Relaxed point defects in Sn2O3 (R-3)

Each is one defect in a periodic cell, named by the atoms that it adds and removes. Nearby atoms may have rearranged, and its site needn't be the most stable one. Unless it was free, the lattice is the bulk crystal's, which may come from another functional.

Mo in place of one Sn atom (MoO36Sn23, atomic moments summing to 1.8 μB), relaxed in r2SCAN+rVV10:
60
Lattice="5.314 -9.2041 0 -2.657 -7.6701 6.8674 -7.971 -1.534 -6.8674" pbc="T T T"
O -3.577 -9.14 -5.746
O -6.227 -4.544 -5.75
Sn -2.646 -10.743 -4.644
Sn -5.301 -6.147 -4.647
Sn -2.665 -13.789 -2.22
Sn -5.323 -9.197 -2.222
Sn -0.013 -9.199 -2.228
Sn -2.671 -4.592 -2.223
O -4.502 -13.796 -1.118
O -7.03 -12.209 -1.11
O -1.765 -12.195 -1.111
O -4.359 -10.774 -1.105
O 0.908 -10.794 -1.115
O -7.167 -9.198 -1.127
O -1.856 -9.229 -1.128
O 3.464 -9.201 -1.12
O -9.709 -7.612 -1.112
O -4.394 -7.617 -1.113
O 0.924 -7.612 -1.12
O -7.052 -6.195 -1.124
O -1.746 -6.203 -1.126
O -4.518 -4.59 -1.125
O 0.806 -4.593 -1.126
O -1.739 -3.012 -1.109
Sn -5.315 -15.335 -0.003
Sn -5.287 -12.26 0.011
Sn -0.023 -12.261 0
Sn -7.967 -10.737 -0.005
Mo -2.659 -10.727 -0.005
Sn 2.65 -10.739 -0.002
Sn -7.97 -7.668 0.002
Sn -2.659 -7.689 -0.003
Sn 2.657 -7.668 0.002
Sn -5.314 -6.134 -0.008
Sn -0.004 -6.136 -0.014
Sn 0.002 -3.065 0.005
O -3.579 -15.396 1.112
O -6.109 -13.8 1.127
O -0.811 -13.805 1.115
O -3.548 -12.194 1.121
O 1.722 -12.209 1.119
O -6.226 -10.784 1.106
O -0.957 -10.771 1.097
O 4.39 -10.794 1.113
O -8.776 -9.208 1.121
O -3.461 -9.238 1.118
O 1.85 -9.206 1.122
O -6.232 -7.605 1.117
O -0.919 -7.614 1.107
O -3.578 -6.2 1.109
O 1.731 -6.189 1.107
O -0.812 -4.607 1.115
Sn -2.65 -13.805 2.218
Sn -5.303 -9.203 2.221
Sn 0.005 -9.21 2.216
Sn -2.652 -4.61 2.219
Sn -0.005 -12.254 4.645
Sn -2.668 -7.662 4.645
O 0.918 -13.858 5.748
O -1.736 -9.264 5.747

Mo in place of one Sn atom (MoO36Sn23, charge -2, atomic moments summing to 2.3 μB), loosely relaxed in r2SCAN+rVV10:
60
Lattice="5.314 -9.2041 0 -2.657 -7.6701 6.8674 -7.971 -1.534 -6.8674" pbc="T T T"
O -3.571 -9.142 -5.743
O -6.233 -4.532 -5.743
Sn -2.653 -10.745 -4.616
Sn -5.303 -6.132 -4.606
Sn -2.645 -13.804 -2.262
Sn -5.325 -9.198 -2.24
Sn -0.021 -9.176 -2.248
Sn -2.655 -4.608 -2.245
O -1.727 -12.252 -1.165
O -4.436 -10.78 -1.159
O -4.51 -13.814 -1.148
O -7.062 -12.224 -1.112
O 0.923 -10.793 -1.147
O -7.178 -9.195 -1.12
O -1.813 -9.166 -1.15
O 3.472 -9.192 -1.119
O -9.71 -7.623 -1.101
O -4.393 -7.611 -1.117
O 0.926 -7.6 -1.108
O -7.051 -6.204 -1.11
O -1.747 -6.19 -1.101
O -4.492 -4.604 -1.125
O 0.805 -4.595 -1.113
O -1.73 -3.011 -1.121
Sn -5.315 -15.329 -0.004
Sn -5.284 -12.254 -0.014
Sn -0.029 -12.259 -0.02
Sn -7.968 -10.738 -0.003
Mo -2.655 -10.738 -0.037
Sn 2.646 -10.738 -0.019
Sn -7.97 -7.666 0.023
Sn -2.655 -7.705 0.01
Sn 2.657 -7.665 0.016
Sn -5.306 -6.133 0.002
Sn -0.01 -6.134 0.013
Sn -0.002 -3.061 0.011
O -3.584 -15.393 1.125
O -6.126 -13.798 1.119
O -0.803 -13.807 1.128
O -3.568 -12.233 1.107
O 1.737 -12.213 1.101
O -6.239 -10.788 1.119
O -0.896 -10.781 1.105
O 4.386 -10.782 1.111
O -8.785 -9.21 1.13
O -3.485 -9.204 1.13
O 1.85 -9.208 1.121
O -6.226 -7.61 1.125
O -0.916 -7.607 1.141
O -3.572 -6.195 1.121
O 1.738 -6.179 1.124
O -0.817 -4.593 1.133
Sn -2.66 -13.772 2.234
Sn -5.278 -9.219 2.233
Sn -0.01 -9.249 2.236
Sn -2.668 -4.598 2.249
Sn -0.013 -12.264 4.618
Sn -2.663 -7.653 4.627
O 0.912 -13.869 5.75
O -1.745 -9.254 5.752

Mo in place of one Sn atom (MoO36Sn23, charge -4, atomic moments summing to 2 μB), loosely relaxed in r2SCAN+rVV10:
60
Lattice="5.314 -9.2041 0 -2.657 -7.6701 6.8674 -7.971 -1.534 -6.8674" pbc="T T T"
O -6.189 -4.639 -5.757
O -3.643 -9.242 -5.632
Sn -2.632 -10.812 -4.593
O -3.753 -6.527 -4.511
Sn -5.745 -6.369 -4.308
Sn -2.349 -13.627 -2.497
Sn -0.03 -9.21 -2.28
Sn -2.666 -4.619 -2.312
Sn -5.418 -9.184 -2.222
O -4.299 -13.425 -2.093
O -7.133 -12.192 -1.276
O -1.61 -12.127 -1.212
O 0.99 -10.812 -1.192
O -4.413 -10.683 -1.174
O -1.81 -9.118 -1.187
O 0.917 -7.651 -1.156
O -4.438 -7.593 -1.152
O -1.774 -6.199 -1.159
O -4.512 -4.611 -1.183
O 0.759 -4.62 -1.159
O -7.225 -9.155 -1.087
O 3.514 -9.197 -1.145
O -7.139 -6.111 -1.051
O -1.674 -3.018 -1.124
O -4.48 -16.82 -0.971
Sn -5.135 -12.503 -0.484
Mo -2.648 -10.713 -0.051
Sn 2.706 -10.747 -0.057
Sn -0.026 -6.172 -0.062
Sn 0.026 -12.241 -0.038
Sn -2.701 -7.698 -0.03
Sn 2.705 -7.659 -0.042
Sn -5.365 -6.128 -0.033
Sn 0.051 -3.084 0.015
Sn -7.868 -10.788 0.057
Sn -8.089 -7.609 0.058
Sn -5.503 -15.017 0.696
O -3.445 -12.325 0.955
O 1.856 -9.231 1.041
O -0.724 -13.772 1.131
O 1.782 -12.222 1.069
O -6.173 -10.772 1.107
O -0.827 -10.751 1.076
O 4.4 -10.827 1.127
O -3.493 -9.171 1.129
O -6.268 -7.588 1.099
O -0.957 -7.602 1.091
O 1.638 -6.313 1.11
O -3.6 -6.182 1.054
O -0.805 -4.633 1.111
O -8.766 -9.249 1.187
O -3.5 -15.395 1.391
Sn -5.325 -9.234 2.177
Sn 0.033 -9.209 2.179
Sn -2.66 -4.617 2.218
Sn -2.557 -13.659 2.252
Sn -0.053 -12.318 4.594
Sn -2.534 -7.587 4.728
O 0.787 -13.784 5.788
O -1.691 -9.258 5.818

Mo in place of one Sn atom (MoO36Sn23, charge -3, atomic moments summing to 1.4 μB), loosely relaxed in r2SCAN+rVV10:
60
Lattice="5.314 -9.2041 0 -2.657 -7.6701 6.8674 -7.971 -1.534 -6.8674" pbc="T T T"
O -3.578 -9.096 -5.717
O -6.252 -4.538 -5.745
Sn -2.697 -10.751 -4.572
Sn -5.316 -6.124 -4.589
Sn 0.169 -9.244 -2.42
Sn -5.405 -9.14 -2.269
Sn -2.641 -13.748 -2.249
Sn -2.672 -4.662 -2.204
O -1.68 -9.522 -1.732
O 0.987 -10.838 -1.178
O -4.472 -10.669 -1.151
O -4.477 -7.586 -1.171
O -4.416 -16.787 -1.067
O -4.522 -13.756 -1.134
O -7.06 -12.194 -1.102
O -1.777 -12.186 -1.123
O -7.237 -9.167 -1.105
O 3.49 -9.184 -1.096
O 0.938 -7.621 -1.087
O -1.768 -6.25 -1.089
O -7.087 -6.158 -1.079
O -4.519 -4.593 -1.124
O 0.801 -4.616 -1.116
O -1.726 -3.038 -1.129
Mo -2.637 -10.491 -0.125
Sn -5.324 -15.266 0.026
Sn -5.26 -12.181 -0.003
Sn -0.049 -12.224 -0.045
Sn 2.657 -10.753 -0.017
Sn -7.995 -10.724 0.014
Sn -2.682 -7.867 0.016
Sn 2.657 -7.652 0.032
Sn -0.035 -6.174 0.009
Sn -5.312 -6.135 0.006
Sn -0.008 -3.09 0.007
Sn -7.988 -7.632 0.061
O -3.51 -12.11 1.044
O -0.881 -10.675 1.007
O -0.784 -13.774 1.129
O -6.119 -13.735 1.143
O 1.718 -12.224 1.094
O -6.295 -10.794 1.148
O 4.378 -10.815 1.106
O 1.878 -9.215 1.13
O -6.241 -7.6 1.132
O -3.563 -6.258 1.081
O 1.733 -6.155 1.12
O -0.837 -4.615 1.123
O -3.591 -15.336 1.154
O -8.813 -9.192 1.161
O -0.872 -7.591 1.224
O -3.631 -9.381 1.416
Sn -2.655 -13.661 2.193
Sn 0.017 -9.227 2.238
Sn -2.697 -4.645 2.213
Sn -5.397 -9.256 2.358
Sn -0.003 -12.242 4.64
Sn -2.655 -7.623 4.649
O 0.911 -13.844 5.766
O -1.761 -9.258 5.758

Mo in place of one Sn atom (MoO36Sn23, charge -1, atomic moments summing to 2.7 μB), relaxed in r2SCAN+rVV10:
60
Lattice="5.314 -9.2041 0 -2.657 -7.6701 6.8674 -7.971 -1.534 -6.8674" pbc="T T T"
O -3.575 -9.135 -5.751
O -6.236 -4.538 -5.739
Sn -2.653 -10.739 -4.639
Sn -5.295 -6.144 -4.647
Sn -2.655 -13.784 -2.224
Sn -5.324 -9.206 -2.221
Sn -0.026 -9.192 -2.229
Sn -2.67 -4.597 -2.218
O -4.518 -13.803 -1.143
O -7.056 -12.223 -1.098
O -1.725 -12.248 -1.142
O -4.436 -10.783 -1.147
O 0.924 -10.797 -1.134
O -7.181 -9.2 -1.121
O -1.822 -9.171 -1.146
O 3.474 -9.198 -1.122
O -9.708 -7.615 -1.112
O -4.394 -7.602 -1.125
O 0.929 -7.603 -1.115
O -7.051 -6.197 -1.119
O -1.746 -6.187 -1.109
O -4.499 -4.592 -1.116
O 0.804 -4.593 -1.117
O -1.728 -3.01 -1.114
Sn -5.314 -15.329 -0.014
Sn -5.283 -12.25 0
Sn -0.029 -12.255 0
Sn -7.967 -10.738 0.004
Mo -2.657 -10.735 -0.018
Sn 2.648 -10.74 -0.013
Sn -7.97 -7.665 0.008
Sn -2.66 -7.703 0.002
Sn 2.659 -7.668 0.002
Sn -5.308 -6.131 -0.003
Sn -0.009 -6.139 -0.003
Sn 0.001 -3.064 0.011
O -3.587 -15.397 1.111
O -6.124 -13.804 1.112
O -0.798 -13.812 1.132
O -3.578 -12.243 1.126
O 1.74 -12.215 1.111
O -6.244 -10.795 1.126
O -0.894 -10.782 1.124
O 4.388 -10.789 1.109
O -8.788 -9.206 1.123
O -3.49 -9.192 1.133
O 1.862 -9.206 1.12
O -6.234 -7.604 1.118
O -0.918 -7.602 1.131
O -3.573 -6.194 1.112
O 1.738 -6.183 1.105
O -0.805 -4.602 1.126
Sn -2.655 -13.79 2.214
Sn -5.284 -9.206 2.22
Sn 0 -9.229 2.217
Sn -2.655 -4.61 2.216
Sn -0.013 -12.255 4.648
Sn -2.66 -7.663 4.643
O 0.917 -13.867 5.739
O -1.738 -9.264 5.751

Mo in place of one Sn atom (MoO36Sn23, charge +1, atomic moments summing to 0.9 μB), loosely relaxed in r2SCAN+rVV10:
60
Lattice="5.314 -9.2041 0 -2.657 -7.6701 6.8674 -7.971 -1.534 -6.8674" pbc="T T T"
O -6.235 -4.548 -5.771
O -3.579 -9.123 -5.74
Sn -2.647 -10.738 -4.651
Sn -5.302 -6.136 -4.662
Sn -2.676 -13.792 -2.246
Sn -5.326 -9.198 -2.229
Sn 0.003 -9.201 -2.221
Sn -2.656 -4.607 -2.23
O -7.059 -12.193 -1.151
O -4.467 -13.769 -1.089
O -1.762 -12.157 -1.078
O -4.353 -10.773 -1.111
O 0.905 -10.777 -1.11
O -1.937 -9.32 -1.079
O -7.178 -9.194 -1.143
O 3.459 -9.191 -1.119
O -9.719 -7.588 -1.115
O -4.391 -7.627 -1.108
O 0.925 -7.62 -1.133
O -1.752 -6.253 -1.138
O -7.062 -6.181 -1.14
O -4.517 -4.6 -1.14
O 0.78 -4.603 -1.147
O -1.759 -3.015 -1.106
Sn -5.315 -15.32 0.006
Sn 0.022 -12.281 -0.003
Sn -5.332 -12.236 -0.042
Mo -2.633 -10.759 0.005
Sn -7.995 -10.728 -0.022
Sn 2.661 -10.725 0.005
Sn -7.98 -7.664 -0.016
Sn -2.685 -7.676 0.035
Sn 2.66 -7.658 0.004
Sn -5.327 -6.138 -0.023
Sn -0.013 -6.146 -0.025
Sn -0.011 -3.072 -0.007
O -3.567 -15.38 1.113
O -6.086 -13.763 1.119
O -0.83 -13.805 1.1
O 1.727 -12.196 1.13
O -3.529 -12.068 1.084
O -6.239 -10.781 1.082
O -0.98 -10.8 1.07
O 4.393 -10.797 1.117
O -3.462 -9.251 1.118
O -8.78 -9.197 1.114
O 1.839 -9.198 1.123
O -0.919 -7.656 1.079
O -6.246 -7.598 1.109
O -3.6 -6.188 1.118
O 1.719 -6.187 1.099
O -0.825 -4.621 1.101
Sn -2.633 -13.83 2.221
Sn -5.32 -9.205 2.207
Sn 0.016 -9.203 2.237
Sn -2.644 -4.604 2.227
Sn -0.028 -12.263 4.633
Sn -2.677 -7.647 4.641
O -1.76 -9.26 5.736
O 0.917 -13.837 5.759

Mo in place of one Sn atom (MoO36Sn23, charge +3, atomic moments summing to 0.9 μB), loosely relaxed in r2SCAN+rVV10:
60
Lattice="5.314 -9.2041 0 -2.657 -7.6701 6.8674 -7.971 -1.534 -6.8674" pbc="T T T"
Mo -2.684 -10.784 -6.156
O -6.236 -4.507 -5.697
O -3.546 -9.165 -5.584
Sn -5.297 -6.117 -4.551
Sn -2.688 -13.771 -2.287
Sn -5.334 -9.237 -2.26
Sn -0.021 -9.187 -2.298
Sn -2.614 -4.549 -2.24
O -1.732 -12.21 -1.193
O 0.953 -10.811 -1.179
O -1.842 -9.207 -1.198
O -4.395 -7.636 -1.178
O -7.062 -6.209 -1.185
O -1.72 -6.177 -1.158
O -4.47 -4.601 -1.18
O -4.533 -13.823 -1.133
O -7.052 -12.212 -1.057
O -4.403 -10.8 -1.134
O -7.222 -9.206 -1.077
O 0.968 -7.619 -1.117
O 0.845 -4.596 -1.114
O -1.647 -2.907 -1.026
O -4.555 -17.085 -0.808
O 3.778 -9.185 -0.765
Sn -0.017 -12.301 -0.07
Sn -2.638 -10.739 -0.065
Sn -2.653 -7.684 -0.081
Sn -5.284 -6.142 -0.079
Sn -5.266 -12.257 0.024
Sn 2.556 -10.783 0.04
Sn -7.886 -7.62 0.023
Sn -0.018 -6.16 -0.017
Sn -5.306 -15.26 0.077
Sn -7.869 -10.751 0.095
Sn 2.593 -7.612 0.106
Sn 0.043 -3.164 0.065
O -0.896 -10.811 1.044
O -3.552 -15.392 1.092
O -0.794 -13.832 1.05
O 1.721 -12.264 1.127
O -3.523 -12.215 1.09
O -3.408 -9.21 1.087
O 1.829 -9.223 1.13
O -6.179 -7.608 1.112
O -0.931 -7.628 1.083
O -3.572 -6.228 1.064
O -0.824 -4.629 1.147
O -6.112 -13.768 1.187
O -6.168 -10.773 1.191
O -8.822 -9.161 1.225
O 1.701 -6.148 1.174
O 4.414 -10.705 1.336
Sn -2.58 -13.78 2.218
Sn -5.188 -9.157 2.227
Sn -0.073 -9.242 2.197
Sn -2.698 -4.687 2.213
Sn -2.661 -7.65 4.447
Sn 0.063 -12.296 4.668
O 0.96 -13.917 5.84
O -1.853 -9.013 6.092

Mo in place of one Sn atom (MoO36Sn23, charge +2), loosely relaxed in HSE06:
60
Lattice="5.314 -9.2041 0 -2.657 -7.6701 6.8674 -7.971 -1.534 -6.8674" pbc="T T T"
O -6.212 -4.546 -5.786
O -3.58 -9.147 -5.734
Sn -2.628 -10.756 -4.661
Sn -5.325 -6.146 -4.671
Sn -2.698 -13.829 -2.215
Sn -5.337 -9.158 -2.23
Sn 0.023 -9.203 -2.204
Sn -2.661 -4.578 -2.216
O -1.738 -6.232 -1.151
O -4.465 -13.784 -1.051
O -7.014 -12.185 -1.138
O -1.794 -12.081 -1.052
O -4.237 -10.824 -1.073
O 0.886 -10.782 -1.07
O -1.941 -9.32 -1.07
O -7.154 -9.184 -1.14
O 3.444 -9.204 -1.104
O -4.396 -7.65 -1.075
O -9.71 -7.594 -1.092
O 0.926 -7.623 -1.123
O -7.055 -6.195 -1.124
O -4.535 -4.595 -1.124
O 0.801 -4.595 -1.139
O -1.759 -3.009 -1.087
Sn -5.317 -15.346 0.034
Sn -5.334 -12.281 0.007
Sn 0.023 -12.281 0.011
Sn -7.978 -10.73 -0.036
Mo -2.661 -10.742 -0.007
Sn 2.663 -10.731 0.028
Sn -7.975 -7.669 -0.002
Sn 2.661 -7.667 0.008
Sn -2.658 -7.646 -0.003
Sn -5.325 -6.135 -0.01
Sn 0.005 -6.132 -0.036
Sn 0.003 -3.067 -0.011
O -6.196 -10.757 1.044
O -3.561 -15.391 1.122
O -6.088 -13.788 1.148
O -0.846 -13.788 1.075
O 1.713 -12.192 1.142
O -3.524 -12.055 1.079
O -1.066 -10.811 1.055
O 4.401 -10.805 1.116
O -3.381 -9.317 1.063
O -8.749 -9.211 1.111
O 1.831 -9.199 1.126
O -6.233 -7.601 1.114
O -0.921 -7.645 1.058
O -3.593 -6.206 1.105
O 1.716 -6.203 1.099
O -0.812 -4.618 1.088
Sn -2.633 -13.839 2.223
Sn -5.335 -9.205 2.203
Sn 0.012 -9.181 2.212
Sn -2.627 -4.611 2.21
Sn -0.002 -12.268 4.655
Sn -2.684 -7.645 4.669
O -1.744 -9.258 5.742
O 0.927 -13.845 5.783

Mo in place of one Sn atom (MoO36Sn23, charge +1, atomic moments summing to 0.9 μB), relaxed in HSE06:
60
Lattice="5.314 -9.2041 0 -2.657 -7.6701 6.8674 -7.971 -1.534 -6.8674" pbc="T T T"
O -6.235 -4.544 -5.78
O -3.58 -9.122 -5.749
Sn -2.649 -10.741 -4.669
Sn -5.304 -6.137 -4.682
Sn -2.678 -13.792 -2.226
Sn -5.323 -9.198 -2.211
Sn 0.008 -9.205 -2.204
Sn -2.661 -4.608 -2.21
O -4.471 -13.769 -1.082
O -7.058 -12.193 -1.14
O -1.762 -12.149 -1.067
O -4.346 -10.781 -1.105
O 0.904 -10.782 -1.103
O -1.948 -9.332 -1.063
O -7.173 -9.191 -1.129
O 3.455 -9.192 -1.112
O -9.715 -7.585 -1.103
O -4.392 -7.624 -1.096
O 0.923 -7.623 -1.124
O -1.753 -6.257 -1.126
O -7.06 -6.181 -1.129
O -4.522 -4.596 -1.127
O 0.779 -4.604 -1.138
O -1.758 -3.015 -1.099
Sn -5.317 -15.319 0.007
Sn 0.019 -12.279 0
Sn -5.333 -12.236 -0.043
Mo -2.63 -10.757 0
Sn -7.993 -10.726 -0.023
Sn 2.66 -10.728 0.003
Sn -7.977 -7.663 -0.013
Sn -2.688 -7.676 0.038
Sn 2.66 -7.659 0.003
Sn -5.326 -6.136 -0.019
Sn -0.013 -6.145 -0.025
Sn -0.009 -3.072 -0.01
O -3.567 -15.378 1.105
O -6.085 -13.762 1.109
O -0.826 -13.803 1.095
O 1.724 -12.192 1.122
O -3.523 -12.05 1.064
O -6.238 -10.783 1.073
O -0.99 -10.806 1.064
O 4.391 -10.799 1.104
O -3.456 -9.254 1.108
O -8.779 -9.197 1.105
O 1.837 -9.199 1.109
O -0.922 -7.654 1.071
O -6.244 -7.596 1.104
O -3.599 -6.187 1.111
O 1.717 -6.191 1.088
O -0.823 -4.62 1.09
Sn -2.63 -13.829 2.202
Sn -5.315 -9.209 2.186
Sn 0.014 -9.205 2.217
Sn -2.643 -4.602 2.208
Sn -0.026 -12.262 4.65
Sn -2.677 -7.644 4.66
O -1.757 -9.26 5.743
O 0.918 -13.841 5.764

Mo in place of one Sn atom (MoO36Sn23, atomic moments summing to 1.9 μB), relaxed in HSE06:
60
Lattice="5.314 -9.2041 0 -2.657 -7.6701 6.8674 -7.971 -1.534 -6.8674" pbc="T T T"
O -3.579 -9.138 -5.756
O -6.229 -4.54 -5.759
Sn -2.647 -10.745 -4.667
Sn -5.304 -6.147 -4.667
Sn -2.664 -13.787 -2.2
Sn -5.319 -9.198 -2.202
Sn -0.018 -9.2 -2.212
Sn -2.672 -4.594 -2.205
O -4.503 -13.794 -1.106
O -7.026 -12.206 -1.099
O -1.764 -12.193 -1.1
O -4.351 -10.775 -1.088
O 0.907 -10.796 -1.107
O -7.162 -9.197 -1.113
O -1.859 -9.229 -1.118
O 3.461 -9.202 -1.113
O -9.707 -7.61 -1.101
O -4.393 -7.617 -1.101
O 0.921 -7.614 -1.111
O -7.05 -6.195 -1.114
O -1.745 -6.207 -1.119
O -4.519 -4.591 -1.117
O 0.806 -4.594 -1.117
O -1.739 -3.011 -1.102
Sn -5.316 -15.334 -0.002
Sn -5.289 -12.262 0.015
Sn -0.022 -12.263 -0.002
Sn -7.965 -10.737 -0.005
Mo -2.66 -10.725 -0.005
Sn 2.648 -10.74 -0.004
Sn -7.969 -7.667 0.004
Sn -2.656 -7.689 -0.001
Sn 2.656 -7.669 0
Sn -5.313 -6.132 -0.007
Sn -0.005 -6.136 -0.016
Sn 0.001 -3.066 0.002
O -3.579 -15.394 1.103
O -6.11 -13.801 1.118
O -0.809 -13.803 1.107
O -3.551 -12.191 1.115
O 1.719 -12.205 1.11
O -6.224 -10.784 1.099
O -0.965 -10.771 1.081
O 4.387 -10.796 1.1
O -8.773 -9.208 1.111
O -3.454 -9.239 1.11
O 1.846 -9.206 1.109
O -6.23 -7.604 1.11
O -0.919 -7.613 1.1
O -3.578 -6.203 1.098
O 1.73 -6.192 1.095
O -0.812 -4.607 1.103
Sn -2.651 -13.801 2.201
Sn -5.298 -9.203 2.206
Sn 0.002 -9.212 2.197
Sn -2.654 -4.61 2.195
Sn -0.002 -12.252 4.666
Sn -2.667 -7.66 4.665
O 0.92 -13.862 5.755
O -1.734 -9.266 5.754

Mo in place of one Sn atom (MoO36Sn23, charge -1, atomic moments summing to 2.8 μB), loosely relaxed in HSE06:
60
Lattice="5.314 -9.2041 0 -2.657 -7.6701 6.8674 -7.971 -1.534 -6.8674" pbc="T T T"
O -3.577 -9.13 -5.759
O -6.24 -4.533 -5.745
Sn -2.654 -10.74 -4.67
Sn -5.296 -6.143 -4.671
Sn -2.652 -13.78 -2.194
Sn -5.322 -9.209 -2.19
Sn -0.03 -9.19 -2.204
Sn -2.672 -4.597 -2.192
O -4.519 -13.802 -1.131
O -1.719 -12.25 -1.13
O -7.056 -12.222 -1.087
O -4.441 -10.789 -1.138
O 0.925 -10.8 -1.127
O -7.181 -9.2 -1.108
O -1.824 -9.165 -1.138
O 3.47 -9.199 -1.113
O -9.707 -7.611 -1.1
O -4.392 -7.599 -1.114
O 0.929 -7.602 -1.106
O -7.049 -6.2 -1.113
O -1.744 -6.188 -1.101
O -4.502 -4.593 -1.108
O 0.803 -4.596 -1.107
O -1.727 -3.008 -1.107
Sn -5.316 -15.325 -0.012
Sn -5.286 -12.251 0.001
Sn -0.025 -12.256 -0.001
Sn -7.965 -10.739 0.005
Mo -2.658 -10.734 -0.016
Sn 2.646 -10.74 -0.014
Sn -7.967 -7.665 0.008
Sn -2.657 -7.7 0.003
Sn 2.658 -7.668 0.001
Sn -5.31 -6.13 -0.005
Sn -0.01 -6.14 -0.003
Sn 0.001 -3.066 0.009
O -3.589 -15.401 1.101
O -6.127 -13.804 1.102
O -0.795 -13.811 1.121
O -3.585 -12.246 1.118
O 1.74 -12.214 1.101
O -6.243 -10.795 1.118
O -0.887 -10.787 1.112
O 4.385 -10.792 1.097
O -8.783 -9.206 1.113
O -3.488 -9.182 1.125
O 1.864 -9.206 1.109
O -6.234 -7.6 1.11
O -0.918 -7.599 1.123
O -3.575 -6.195 1.099
O 1.736 -6.185 1.096
O -0.804 -4.603 1.115
Sn -2.657 -13.79 2.186
Sn -5.279 -9.203 2.196
Sn 0 -9.234 2.186
Sn -2.657 -4.612 2.187
Sn -0.011 -12.254 4.674
Sn -2.659 -7.662 4.672
O 0.919 -13.872 5.746
O -1.735 -9.269 5.76

Mo in place of one Sn atom (MoO36Sn23, charge -2, atomic moments summing to 2.3 μB), loosely relaxed in HSE06:
60
Lattice="5.314 -9.2041 0 -2.657 -7.6701 6.8674 -7.971 -1.534 -6.8674" pbc="T T T"
O -3.573 -9.137 -5.755
O -6.235 -4.526 -5.747
Sn -2.652 -10.743 -4.633
Sn -5.304 -6.13 -4.622
Sn -2.639 -13.797 -2.254
Sn -5.322 -9.204 -2.232
Sn -0.03 -9.178 -2.235
Sn -2.661 -4.609 -2.221
O -4.504 -13.811 -1.136
O -1.718 -12.264 -1.147
O -7.06 -12.226 -1.099
O -4.451 -10.783 -1.148
O 0.921 -10.796 -1.138
O -7.172 -9.198 -1.107
O -1.814 -9.156 -1.14
O 3.469 -9.192 -1.111
O -9.71 -7.621 -1.094
O -4.393 -7.61 -1.108
O 0.921 -7.603 -1.099
O -7.05 -6.204 -1.105
O -1.746 -6.19 -1.094
O -4.494 -4.602 -1.115
O 0.81 -4.596 -1.104
O -1.73 -3.007 -1.116
Sn -5.315 -15.325 -0.007
Sn -5.288 -12.259 -0.012
Sn -0.023 -12.261 -0.015
Sn -7.963 -10.741 -0.002
Mo -2.658 -10.738 -0.031
Sn 2.645 -10.739 -0.018
Sn -7.968 -7.666 0.016
Sn -2.656 -7.697 0.012
Sn 2.653 -7.664 0.013
Sn -5.308 -6.13 -0.002
Sn -0.009 -6.131 0.013
Sn -0.001 -3.065 0.01
O -3.584 -15.397 1.112
O -6.13 -13.8 1.106
O -0.803 -13.807 1.119
O -3.581 -12.248 1.106
O 1.739 -12.213 1.091
O -6.233 -10.79 1.113
O -0.881 -10.783 1.098
O 4.387 -10.781 1.098
O -8.781 -9.21 1.119
O -3.491 -9.187 1.123
O 1.849 -9.208 1.108
O -6.226 -7.607 1.115
O -0.915 -7.607 1.13
O -3.576 -6.192 1.108
O 1.739 -6.18 1.116
O -0.82 -4.593 1.123
Sn -2.66 -13.777 2.217
Sn -5.276 -9.212 2.223
Sn -0.008 -9.25 2.227
Sn -2.673 -4.6 2.24
Sn -0.004 -12.264 4.629
Sn -2.663 -7.654 4.64
O 0.913 -13.875 5.755
O -1.741 -9.257 5.763

Mo in place of one Sn atom (MoO36Sn23, charge -4, atomic moments summing to 2 μB), relaxed in HSE06:
60
Lattice="5.314 -9.2041 0 -2.657 -7.6701 6.8674 -7.971 -1.534 -6.8674" pbc="T T T"
O -6.2 -4.623 -5.755
O -3.636 -9.247 -5.657
Sn -2.627 -10.809 -4.618
O -3.772 -6.545 -4.554
Sn -5.738 -6.364 -4.323
Sn -2.358 -13.622 -2.472
Sn -0.037 -9.212 -2.255
Sn -2.657 -4.61 -2.285
Sn -5.418 -9.182 -2.207
O -4.278 -13.407 -2.062
O -7.125 -12.191 -1.262
O -1.612 -12.123 -1.192
O 0.989 -10.81 -1.178
O -4.415 -10.667 -1.157
O -1.822 -9.128 -1.172
O -4.505 -4.608 -1.171
O -7.215 -9.158 -1.075
O 3.51 -9.192 -1.142
O 0.908 -7.651 -1.146
O -4.433 -7.593 -1.144
O -1.773 -6.2 -1.146
O -7.126 -6.122 -1.056
O 0.752 -4.624 -1.145
O -1.674 -3.012 -1.116
O -4.453 -16.839 -0.996
Sn -5.124 -12.49 -0.461
Sn 2.705 -10.739 -0.058
Sn -0.031 -6.174 -0.054
Sn 0.028 -12.24 -0.036
Mo -2.645 -10.716 -0.048
Sn -2.703 -7.698 -0.028
Sn 2.697 -7.661 -0.039
Sn -5.364 -6.131 -0.038
Sn 0.053 -3.081 0.016
Sn -7.872 -10.787 0.055
Sn -8.085 -7.608 0.053
Sn -5.499 -15.023 0.673
O -3.434 -12.315 0.966
O 1.857 -9.231 1.041
O -3.602 -6.183 1.049
O -0.717 -13.774 1.116
O 1.783 -12.216 1.061
O -6.184 -10.774 1.105
O -0.84 -10.755 1.069
O 4.399 -10.824 1.112
O -3.492 -9.18 1.11
O -6.264 -7.589 1.09
O -0.964 -7.607 1.085
O 1.629 -6.318 1.113
O -0.807 -4.629 1.104
O -8.767 -9.246 1.174
O -3.503 -15.405 1.384
Sn -2.552 -13.677 2.226
Sn -5.326 -9.238 2.156
Sn 0.031 -9.21 2.158
Sn -2.664 -4.617 2.196
Sn -0.056 -12.305 4.619
Sn -2.535 -7.597 4.727
O 0.772 -13.782 5.802
O -1.692 -9.262 5.817
